Relaxed structures: P-3m1 HfTe2(0001) on P63/mmc Ru(10-10)

7 cells of HfTe2(0001) on 8 of Ru(10-10), with [1-100] along [2-42-3]; the film is strained by +0.4% and −3.7% in the plane and +1.5% along its normal. The learned potential PET-MAD placed the film on the substrate, for up to three pairs of terminations. DFT then relaxed up to 6 Å on each side of the interface, with the rest of the substrate held and the rest of the film rigid, and the same atoms of each slab alone.

The interface (14 Hf, 80 Ru and 28 Te atoms), relaxed in r2SCAN+rVV10:
122
Lattice="5.3983 4.2669 0 -10.7966 8.5338 0 0 0 35.84" pbc="T T F"
Ru -2.698 3.196 6.675
Ru 0.001 3.196 6.675
Ru 2.7 3.196 6.675
Ru -8.096 7.463 6.675
Ru -5.397 7.463 6.675
Ru -2.698 7.463 6.675
Ru 0.001 7.463 6.675
Ru -5.397 11.73 6.675
Ru -4.047 5.33 7.336
Ru -1.348 5.33 7.336
Ru 1.352 5.33 7.336
Ru 4.051 5.33 7.336
Ru -9.445 9.597 7.336
Ru -6.746 9.597 7.336
Ru -4.047 9.597 7.336
Ru -1.348 9.597 7.336
Ru -1.35 3.199 8.86
Ru 1.349 3.199 8.86
Ru 4.048 3.199 8.86
Ru -6.749 7.466 8.86
Ru -4.049 7.466 8.86
Ru -1.35 7.466 8.86
Ru 1.349 7.466 8.86
Ru -4.05 11.732 8.86
Ru 0 1.065 9.629
Ru -5.399 5.332 9.629
Ru -2.699 5.332 9.629
Ru 0 5.332 9.629
Ru 2.699 5.332 9.629
Ru -8.098 9.598 9.629
Ru -5.399 9.598 9.629
Ru -2.699 9.598 9.629
Ru -2.7 3.2 11.214
Ru -0.001 3.2 11.214
Ru 2.698 3.2 11.214
Ru -8.098 7.466 11.214
Ru -5.399 7.466 11.214
Ru -2.7 7.466 11.214
Ru -0.001 7.466 11.214
Ru -5.399 11.733 11.214
Ru -1.347 1.067 11.992
Ru 1.348 1.064 12
Ru -6.747 5.332 11.964
Ru -4.05 5.332 11.964
Ru -1.344 5.329 11.967
Ru 1.358 5.33 11.978
Ru -6.754 9.603 11.977
Ru -4.055 9.606 11.969
Ru -1.346 7.459 13.548
Ru -1.343 3.187 13.571
Ru 1.363 3.193 13.572
Ru 4.038 3.21 13.572
Ru -9.443 7.47 13.573
Ru -6.74 7.473 13.556
Ru -4.055 7.475 13.553
Ru 1.348 7.458 13.553
Ru -5.395 5.331 14.306
Ru -2.707 5.318 14.291
Ru 0.007 5.324 14.303
Ru 2.695 5.343 14.343
Ru -8.09 9.591 14.342
Ru -5.4 9.612 14.318
Ru -2.688 9.611 14.29
Ru 0.009 1.059 14.371
Ru -0.028 3.195 15.831
Ru 2.716 3.216 15.807
Ru 0.006 7.448 15.809
Ru -5.394 7.481 15.815
Ru -2.709 7.465 15.799
Ru -2.704 3.18 15.865
Ru -8.078 7.461 15.873
Ru -5.365 11.74 15.864
Ru -4.066 5.333 16.513
Ru -1.381 5.376 16.489
Ru -4.009 9.561 16.525
Ru -1.328 9.556 16.505
Ru -9.402 9.629 16.645
Ru -6.715 9.639 16.634
Ru 1.301 5.267 16.657
Ru 4.049 5.313 16.734
Te 0.885 3.033 18.444
Te -6.043 11.86 18.488
Te -2.96 2.455 18.587
Te -7.658 8.154 18.661
Te -5.389 5.369 18.87
Te -1.543 6.028 18.942
Te -3.809 8.902 19
Hf -0.876 1.459 20.281
Hf -7.911 10.55 20.315
Hf 0.719 5.112 20.426
Hf -3.262 4.472 20.636
Hf -4.069 11.248 20.613
Hf -5.665 7.59 20.724
Hf -1.685 8.171 20.746
Te 2.8 4.295 22.098
Te -1.057 3.632 22.166
Te -9.668 9.29 22.184
Te -5.9 9.898 22.305
Te -7.42 6.175 22.433
Te -3.513 6.714 22.391
Te 0.453 7.243 22.352
Te 0.941 2.886 25.558
Te -5.229 5.325 25.558
Te -1.373 5.934 25.558
Te 2.483 6.544 25.558
Te -7.542 8.372 25.558
Te -3.686 8.982 25.558
Te -6 12.03 25.558
Hf -0.835 1.463 27.336
Hf -3.148 4.511 27.336
Hf 0.708 5.12 27.336
Hf -5.462 7.558 27.336
Hf -1.606 8.168 27.336
Hf -7.776 10.606 27.336
Hf -3.92 11.216 27.336
Te -1.063 3.707 29.114
Te 2.793 4.317 29.114
Te -7.233 6.145 29.114
Te -3.377 6.755 29.114
Te 0.479 7.364 29.114
Te -9.546 9.193 29.114
Te -5.69 9.803 29.114

The strained slab of P-3m1 HfTe2(0001) alone (14 Hf and 28 Te atoms), relaxed in r2SCAN+rVV10:
42
Lattice="5.3983 4.2669 0 -10.7966 8.5338 0 0 0 24" pbc="T T F"
Te 0.88 2.866 6.785
Te -5.289 5.302 6.785
Te -1.433 5.915 6.786
Te 2.423 6.523 6.787
Te -7.603 8.352 6.786
Te -3.748 8.961 6.786
Te -6.059 12.01 6.787
Hf -0.887 1.439 8.567
Hf -3.201 4.485 8.567
Hf 0.655 5.095 8.568
Hf -5.515 7.533 8.567
Hf -1.658 8.142 8.566
Hf -7.827 10.582 8.566
Hf -3.972 11.191 8.566
Te -1.124 3.686 10.345
Te 2.732 4.296 10.345
Te -7.295 6.124 10.343
Te -3.438 6.734 10.344
Te 0.417 7.343 10.346
Te -9.607 9.172 10.344
Te -5.753 9.782 10.343
Te 0.975 2.877 13.659
Te -5.195 5.315 13.659
Te -1.339 5.925 13.659
Te 2.517 6.534 13.659
Te -7.508 8.363 13.659
Te -3.652 8.973 13.659
Te -5.966 12.02 13.659
Hf -0.801 1.453 15.437
Hf -3.114 4.501 15.437
Hf 0.741 5.111 15.437
Hf -5.428 7.549 15.437
Hf -1.572 8.158 15.437
Hf -7.742 10.597 15.437
Hf -3.886 11.206 15.437
Te -1.029 3.698 17.215
Te 2.827 4.307 17.215
Te -7.199 6.136 17.215
Te -3.343 6.745 17.215
Te 0.513 7.355 17.215
Te -9.512 9.184 17.215
Te -5.656 9.793 17.215
